Relaxed structures: Al0.25Ga0.75N/In0.1875Ga0.8125N on Al0.25Ga0.75N(10−10)

Each layer is strained to the substrate's lattice, and an alloy is one quasirandom cell.

Bulk Al0.25Ga0.75N, strained in its (10-10) plane (4 Al, 12 Ga and 16 N atoms), relaxed in r2SCAN+rVV10:
32
Lattice="10.256 0 0 0 6.324 0 0 -3.162 5.4755" pbc="T T T"
N 0.67 1.545 0.932
Ga 3.84 1.575 0.917
N 5.787 1.615 0.934
Ga 8.97 1.583 0.917
Ga 3.85 4.746 0.914
N 5.808 4.71 0.894
Ga 8.959 4.741 0.908
N 0.661 4.779 0.93
Al 1.283 -0.002 1.827
Ga 6.394 0 1.831
N 8.334 0 1.827
Ga 1.275 3.164 1.825
N 3.214 3.164 1.827
Al 6.399 3.164 1.824
N 8.292 3.162 1.821
N 3.185 -0.004 1.865
N 0.664 0.002 3.611
Al 3.838 0.002 3.645
N 5.818 3.128 3.63
Ga 8.947 3.155 3.649
N 5.731 0.036 3.668
Ga 8.971 0.007 3.651
N 0.639 3.159 3.652
Ga 3.862 3.159 3.65
N 3.241 -1.55 4.541
N 3.236 1.548 4.544
Ga 1.284 -1.58 4.561
Ga 6.393 -1.572 4.56
N 8.34 -1.576 4.563
Ga 1.286 1.579 4.563
Al 6.386 1.576 4.561
N 8.281 1.575 4.563

Bulk In0.1875Ga0.8125N, strained in its (10-10) plane (13 Ga, 3 In and 16 N atoms), relaxed in r2SCAN+rVV10:
32
Lattice="10.256 0 0 0 6.324 0 0 -3.162 5.7516" pbc="T T T"
N 0.519 1.561 0.814
N 0.519 4.762 0.814
Ga 3.905 1.584 0.927
N 5.84 1.581 0.919
Ga 8.886 1.571 0.934
Ga 3.905 4.738 0.927
N 5.84 4.743 0.919
Ga 8.886 4.753 0.933
N 3.323 3.161 1.814
In 1.283 0 1.937
Ga 6.387 0.001 1.935
In 1.219 3.162 1.914
Ga 6.437 3.162 1.91
N 8.371 3.162 1.945
N 3.4 -0.001 1.951
N 8.325 0 1.959
N 5.791 0 3.824
Ga 8.927 0.001 3.84
In 3.844 3.162 3.831
N 5.945 3.162 3.802
Ga 8.927 3.163 3.849
N 0.592 0 3.912
Ga 3.854 0 3.867
N 0.618 3.162 3.924
Ga 1.223 -1.566 4.822
Ga 6.427 -1.571 4.794
N 8.337 -1.574 4.808
Ga 1.223 1.566 4.822
Ga 6.427 1.572 4.794
N 8.337 1.575 4.807
N 3.163 -1.488 4.888
N 3.163 1.488 4.888

A superlattice of the two layers (8 Al, 50 Ga, 6 In and 64 N atoms), relaxed in r2SCAN:
128
Lattice="10.256 0 0 0 6.324 0 0 0 22.4541" pbc="T T T"
Ga 3.831 1.593 0.92
N 5.783 1.618 0.878
Ga 8.959 1.584 0.884
Ga 3.831 4.732 0.922
N 5.785 4.708 0.889
Ga 8.959 4.74 0.887
N 0.65 1.544 0.967
N 0.65 4.78 0.969
Al 1.276 0.001 1.841
Ga 6.38 0.005 1.809
N 8.318 0.001 1.799
Ga 1.268 3.161 1.841
Al 6.388 3.158 1.803
N 8.278 3.162 1.793
N 3.18 0.001 1.86
N 3.207 3.162 1.854
N 0.654 0.003 3.613
Al 3.83 0.003 3.643
Ga 8.959 0.008 3.633
N 5.813 3.125 3.615
Ga 8.93 3.156 3.633
N 5.723 0.039 3.653
N 0.622 3.159 3.655
Ga 3.857 3.159 3.664
N 3.229 1.546 4.548
N 3.236 4.777 4.544
Ga 1.277 1.58 4.555
Al 6.377 1.575 4.557
N 8.27 1.575 4.553
Ga 1.275 4.744 4.552
N 8.329 4.75 4.553
Ga 6.384 4.751 4.553
N 5.802 1.549 6.37
N 0.65 1.618 6.385
Ga 3.845 1.585 6.393
Ga 8.947 1.581 6.382
N 0.66 4.706 6.387
Ga 3.835 4.738 6.395
Ga 8.958 4.744 6.391
N 5.782 4.776 6.41
Ga 1.264 0.002 7.267
N 3.206 0.002 7.3
Al 6.391 0.002 7.305
N 8.282 0.001 7.301
Al 1.274 3.16 7.273
N 3.179 3.159 7.347
Ga 6.383 3.162 7.321
N 8.323 3.162 7.313
N 0.656 3.163 9.035
Al 3.823 3.164 9.136
Ga 8.965 3.167 9.146
N 0.628 6.322 9.075
Ga 3.85 6.321 9.123
N 5.804 6.289 9.113
Ga 8.937 6.319 9.137
N 5.715 3.197 9.167
Ga 1.272 1.582 9.979
N 3.239 1.602 10.036
Ga 1.272 4.742 9.978
N 3.231 4.721 10.038
Al 6.38 4.742 10.05
Ga 6.384 1.583 10.054
N 8.313 1.585 10.063
N 8.256 4.738 10.055
N 0.54 1.562 11.728
N 0.525 4.761 11.72
Ga 3.908 1.567 11.875
N 5.84 1.578 11.929
Ga 8.901 1.569 11.913
N 5.859 4.746 11.877
Ga 3.92 4.754 11.869
Ga 8.885 4.754 11.899
N 3.319 3.165 12.73
In 1.213 3.166 12.851
Ga 6.449 3.167 12.88
N 8.389 3.163 12.919
In 1.278 6.319 12.876
N 3.395 6.319 12.907
Ga 6.4 6.318 12.911
N 8.344 6.322 12.935
In 3.844 3.162 14.756
N 5.947 3.165 14.765
Ga 8.944 3.163 14.812
Ga 3.861 6.322 14.819
N 5.799 6.321 14.79
Ga 8.942 6.323 14.807
N 0.636 3.162 14.877
N 0.608 6.323 14.868
Ga 6.436 1.573 15.748
N 3.176 1.493 15.832
Ga 1.238 1.566 15.785
N 8.349 1.576 15.766
N 8.35 4.748 15.768
Ga 1.238 4.757 15.787
N 3.175 4.83 15.834
Ga 6.437 4.751 15.753
N 0.541 1.6 17.54
N 0.541 4.723 17.541
Ga 3.91 1.577 17.625
N 5.846 1.58 17.621
Ga 8.905 1.59 17.636
Ga 3.91 4.746 17.626
N 5.846 4.744 17.623
Ga 8.906 4.734 17.637
N 3.331 0 18.52
Ga 6.447 0 18.607
N 8.384 0 18.64
N 3.404 3.162 18.646
Ga 6.398 3.162 18.625
N 8.34 3.162 18.65
In 1.229 0 18.657
In 1.289 3.161 18.684
In 3.86 0 20.538
Ga 8.932 -0.001 20.536
N 5.809 3.163 20.506
Ga 8.931 3.163 20.524
N 5.962 6.323 20.499
Ga 3.87 3.162 20.553
N 0.622 0 20.683
N 0.593 3.162 20.676
Ga 6.436 1.595 21.482
N 8.359 1.588 21.486
Ga 6.435 4.729 21.488
N 8.359 4.736 21.488
Ga 1.235 1.595 21.583
N 3.165 1.684 21.565
N 3.167 4.64 21.566
Ga 1.235 4.729 21.584
